Relaxed point defects in Zn2SiO4 (Pbca)

Each is one defect in a periodic cell, named by the atoms that it adds and removes. Nearby atoms may have rearranged, and its site needn't be the most stable one. Unless it was free, the lattice is the bulk crystal's, which may come from another functional.

Ge in place of one Zn atom (GeO64Si16Zn31, charge +2), loosely relaxed in r2SCAN:
112
Lattice="-6.1082 0 -9.6774 -6.1082 0 9.6774 -6.1082 10.9045 0" pbc="T T T"
Si -11.382 9.536 -8.532
Zn -9.515 7.208 -7.764
O -11.199 8.154 -7.639
O -9.757 5.325 -7.469
O -11.623 10.738 -7.451
O -7.157 2.753 -6.937
Zn -8.835 1.74 -6.637
Si -6.962 4.101 -6.01
Zn -10.11 4.748 -5.613
Zn -11.285 10.224 -5.609
O -8.262 4.381 -5.073
O -5.665 4.008 -5.013
O -9.633 9.42 -5.019
O -13.14 9.822 -5.046
O -8.7 1.494 -4.664
O -5.202 1.098 -4.616
O -10.083 6.531 -4.611
O -12.67 6.946 -4.635
Zn -7.06 0.681 -4.055
Zn -8.239 6.156 -4.092
Si -10.008 1.371 -3.693
Si -3.879 1.355 -3.698
Si -11.372 6.823 -3.654
Zn -5.801 3.569 -3.133
Zn -11.86 3.74 -3.024
Zn -9.508 9.184 -3.048
O -10.195 2.723 -2.767
O -4.075 2.719 -2.782
O -11.175 8.168 -2.72
O -9.777 0.155 -2.616
O -3.631 0.154 -2.617
O -11.613 5.62 -2.567
O -5.413 5.54 -2.531
O -6.702 0.156 -2.218
O -8.452 5.579 -2.24
O -7.142 2.727 -2.055
O -14.289 8.175 -2.051
O -8.097 8.172 -2.104
Zn -8.835 3.707 -1.812
Zn -12.576 9.178 -1.794
Zn -6.451 9.227 -1.799
Si -14.467 6.793 -1.206
Si -8.276 6.82 -1.212
Si -6.946 1.363 -1.142
Zn -10.095 0.691 -0.772
Zn -3.991 0.687 -0.781
Ge -5.201 6.044 -0.84
Zn -11.279 6.202 -0.735
O -6.847 6.522 -0.318
O -8.245 1.084 -0.201
O -2.136 1.094 -0.214
O -11.741 1.486 -0.161
O -5.633 1.528 -0.181
O -13.231 6.534 -0.198
O -9.507 6.891 -0.166
O -2.609 4.005 0.133
O -8.718 3.977 0.158
O -11.306 4.418 0.217
O -5.186 4.523 0.153
O -12.683 9.412 0.172
O -6.583 9.403 0.177
O -16.179 9.791 0.211
O -10.072 9.814 0.208
Zn -13.152 4.74 0.78
Zn -14.328 10.209 0.785
Zn -8.224 10.226 0.792
Zn -7.128 4.643 0.906
Si -3.858 4.112 1.147
Si -11.376 9.529 1.143
Si -10.016 4.1 1.155
Zn -11.878 1.719 1.81
Zn -5.785 1.693 1.799
Zn -9.493 7.197 1.82
O -4.122 2.768 2.027
O -10.207 2.754 2.083
O -11.186 8.163 2.052
O -9.726 5.307 2.224
O -11.625 10.737 2.222
O -12.816 5.32 2.608
O -6.652 5.324 2.62
O -14.659 10.76 2.618
O -8.601 10.756 2.629
O -7.144 2.788 2.696
O -14.225 8.189 2.787
O -8.129 8.191 2.776
Zn -8.817 1.74 3.025
Zn -12.544 7.19 3.058
Zn -6.449 7.222 3.09
Si -6.932 4.096 3.688
Si -8.339 9.543 3.7
Si -14.425 9.557 3.701
Zn -10.093 4.723 4.04
Zn -11.278 10.223 4.058
O -8.243 4.372 4.607
O -13.124 9.816 4.646
O -5.644 3.963 4.67
O -9.647 9.392 4.676
O -5.197 1.095 5.037
O -8.693 1.491 4.996
O -10.068 6.506 5.075
O -12.654 6.91 5.068
Zn -7.044 0.712 5.616
Zn -8.205 6.136 5.589
Si -11.345 6.811 6.002
Zn -9.523 9.193 6.642
O -11.168 8.062 7.058
O -6.685 0.173 7.449
O -8.612 5.586 7.418
O -7.113 2.727 7.611
Zn -8.788 3.683 7.832
Si -6.933 1.373 8.536
O -9.812 6.846 9.384

Ge in place of one Zn atom (GeO64Si16Zn31), loosely relaxed in r2SCAN:
112
Lattice="-6.1082 0 -9.6774 -6.1082 0 9.6774 -6.1082 10.9045 0" pbc="T T T"
Si -11.249 9.433 -8.579
Zn -9.429 7.105 -7.866
O -11.142 8.094 -7.64
O -11.333 10.679 -7.507
O -9.783 5.252 -7.423
O -7.469 3.106 -6.94
Zn -8.806 1.75 -6.67
Si -7.066 4.277 -5.911
Zn -10.122 4.782 -5.568
Zn -11.23 10.191 -5.62
O -13.078 9.817 -5.106
O -5.726 3.985 -5.009
O -9.571 9.438 -5
O -8.297 4.537 -4.883
O -8.666 1.504 -4.688
O -12.718 6.945 -4.654
O -5.177 1.075 -4.644
O -10.125 6.595 -4.627
Zn -7.032 0.686 -4.087
Zn -8.28 6.314 -3.988
Si -9.972 1.374 -3.722
Si -3.883 1.375 -3.698
Si -11.417 6.843 -3.673
Zn -11.868 3.733 -3.057
Zn -5.777 3.73 -3.041
Zn -9.518 9.196 -3.018
O -10.181 2.724 -2.801
O -4.078 2.741 -2.798
O -11.203 8.2 -2.769
O -9.713 0.141 -2.674
O -3.64 0.177 -2.61
O -11.635 5.619 -2.605
O -5.532 5.608 -2.58
O -6.698 0.139 -2.252
O -8.609 5.631 -2.192
O -7.135 2.714 -2.071
O -14.237 8.14 -2.052
O -8.167 8.185 -2.018
Zn -8.812 3.736 -1.841
Zn -6.451 9.148 -1.812
Zn -12.57 9.165 -1.786
Si -6.914 1.35 -1.171
Si -14.447 6.776 -1.137
Si -8.373 6.821 -1.103
Zn -9.985 0.598 -0.827
Zn -3.935 0.706 -0.76
Zn -11.34 6.1 -0.736
Zn -5.208 6.128 -0.732
O -11.645 1.395 -0.302
O -8.189 1.04 -0.203
O -2.055 1.046 -0.249
O -5.608 1.47 -0.206
O -13.173 6.48 -0.171
O -7.069 6.531 -0.171
O -15.752 6.89 -0.165
O -9.684 6.913 -0.135
O -16.07 9.709 0.144
O -8.761 3.934 0.155
O -2.65 3.953 0.172
O -5.253 4.358 0.249
O -12.603 9.382 0.177
O -6.479 9.419 0.167
O -10.003 9.824 0.214
O -11.395 4.32 0.255
Zn -7.11 4.725 0.789
Zn -14.254 10.154 0.792
Zn -8.15 10.179 0.773
Zn -13.233 4.701 0.939
Si -10.062 4.021 1.131
Si -3.939 4.05 1.168
Si -11.303 9.538 1.151
Ge -11.994 1.583 1.682
Zn -5.816 1.715 1.774
Zn -9.498 7.103 1.837
O -10.263 2.588 1.969
O -4.147 2.687 2.058
O -11.108 8.217 2.119
O -9.796 5.198 2.238
O -11.581 10.757 2.205
O -6.766 5.303 2.615
O -14.604 10.758 2.601
O -8.517 10.756 2.598
O -7.187 2.736 2.743
O -12.84 5.483 2.704
O -8.11 8.173 2.73
O -14.228 8.204 2.751
Zn -8.85 1.707 3.022
Zn -6.429 7.165 3.042
Zn -12.504 7.312 3.123
Si -6.99 4.084 3.68
Si -8.287 9.526 3.657
Si -14.394 9.551 3.68
Zn -11.22 10.21 4.035
Zn -10.163 4.738 4.091
O -8.293 4.357 4.621
O -9.576 9.407 4.647
O -13.075 9.817 4.594
O -5.683 3.974 4.652
O -5.163 1.085 5.016
O -8.693 1.483 4.994
O -10.108 6.522 5.064
O -12.697 7.015 5.087
Zn -7.022 0.704 5.548
Zn -8.247 6.13 5.619
Si -11.386 6.823 6.033
Zn -9.471 9.148 6.62
O -11.151 8.17 6.951
O -6.701 0.109 7.373
O -8.571 5.579 7.448
O -7.115 2.697 7.574
Zn -8.808 3.697 7.895
Si -6.897 1.321 8.444

Ge in place of one Zn atom (GeO64Si16Zn31, charge +1, atomic moments summing to 0.8 μB), loosely relaxed in r2SCAN:
112
Lattice="-6.1082 0 -9.6774 -6.1082 0 9.6774 -6.1082 10.9045 0" pbc="T T T"
Si -11.375 9.524 -8.534
Zn -9.472 7.204 -7.801
O -11.182 8.154 -7.63
O -11.619 10.73 -7.455
O -9.739 5.319 -7.437
O -7.152 2.743 -6.918
Zn -8.852 1.755 -6.668
Si -6.953 4.09 -5.987
Zn -10.106 4.739 -5.61
Zn -11.272 10.214 -5.612
O -8.256 4.371 -5.053
O -13.13 9.831 -5.064
O -5.658 3.991 -4.99
O -9.618 9.424 -5.013
O -8.704 1.495 -4.687
O -12.68 6.945 -4.666
O -5.191 1.091 -4.621
O -10.083 6.537 -4.644
Zn -7.054 0.702 -4.074
Zn -8.243 6.153 -4.081
Si -9.997 1.364 -3.7
Si -3.885 1.367 -3.686
Si -11.376 6.82 -3.693
Zn -11.874 3.71 -3.053
Zn -5.766 3.689 -3.052
Zn -9.497 9.184 -3.041
O -10.197 2.712 -2.772
O -4.075 2.73 -2.769
O -11.169 8.166 -2.762
O -9.742 0.155 -2.624
O -3.638 0.159 -2.609
O -11.622 5.596 -2.632
O -5.461 5.618 -2.495
O -6.686 0.166 -2.234
O -8.59 5.591 -2.246
O -7.14 2.736 -2.072
O -14.218 8.175 -2.063
O -8.116 8.156 -2.074
Zn -8.838 3.704 -1.809
Zn -12.527 9.191 -1.792
Zn -6.44 9.191 -1.805
Si -6.944 1.372 -1.159
Si -14.372 6.805 -1.171
Si -8.374 6.806 -1.182
Zn -10.097 0.687 -0.786
Zn -3.994 0.701 -0.772
Zn -11.263 6.11 -0.795
Ge -5.235 6.291 -0.732
O -8.241 1.073 -0.221
O -2.136 1.084 -0.21
O -11.745 1.473 -0.165
O -5.638 1.539 -0.189
O -7.083 6.422 -0.215
O -13.089 6.521 -0.225
O -9.637 6.936 -0.177
O -15.651 6.866 -0.128
O -8.725 3.924 0.167
O -2.592 3.994 0.151
O -11.309 4.351 0.217
O -5.169 4.6 0.157
O -12.672 9.417 0.179
O -6.576 9.389 0.174
O -16.18 9.804 0.206
O -10.075 9.826 0.215
Zn -13.145 4.751 0.789
Zn -14.328 10.202 0.776
Zn -8.22 10.207 0.779
Zn -7.109 4.655 0.851
Si -3.87 4.151 1.135
Si -10.017 4.065 1.16
Si -11.372 9.534 1.157
Zn -11.89 1.71 1.808
Zn -5.786 1.706 1.791
Zn -9.505 7.179 1.805
O -4.132 2.783 2.004
O -10.215 2.731 2.106
O -11.176 8.186 2.09
O -9.738 5.289 2.216
O -11.62 10.75 2.228
O -12.803 5.305 2.623
O -6.669 5.298 2.61
O -14.66 10.748 2.615
O -8.581 10.768 2.609
O -7.155 2.755 2.718
O -8.125 8.195 2.746
O -14.203 8.184 2.798
Zn -8.825 1.722 3.042
Zn -12.527 7.177 3.073
Zn -6.449 7.194 3.05
Si -6.94 4.082 3.68
Si -14.415 9.548 3.701
Si -8.322 9.549 3.674
Zn -10.098 4.724 4.046
Zn -11.27 10.204 4.064
O -8.243 4.367 4.61
O -13.119 9.824 4.646
O -5.643 3.941 4.653
O -9.619 9.403 4.657
O -5.193 1.08 5.044
O -8.691 1.49 5.014
O -10.076 6.491 5.081
O -12.664 6.904 5.064
Zn -7.04 0.706 5.626
Zn -8.208 6.135 5.605
Si -11.354 6.821 6.013
Zn -9.46 9.189 6.625
O -11.154 8.172 6.926
O -8.561 5.605 7.441
O -6.691 0.155 7.456
O -7.124 2.714 7.605
Zn -8.79 3.714 7.854
Si -6.938 1.363 8.534
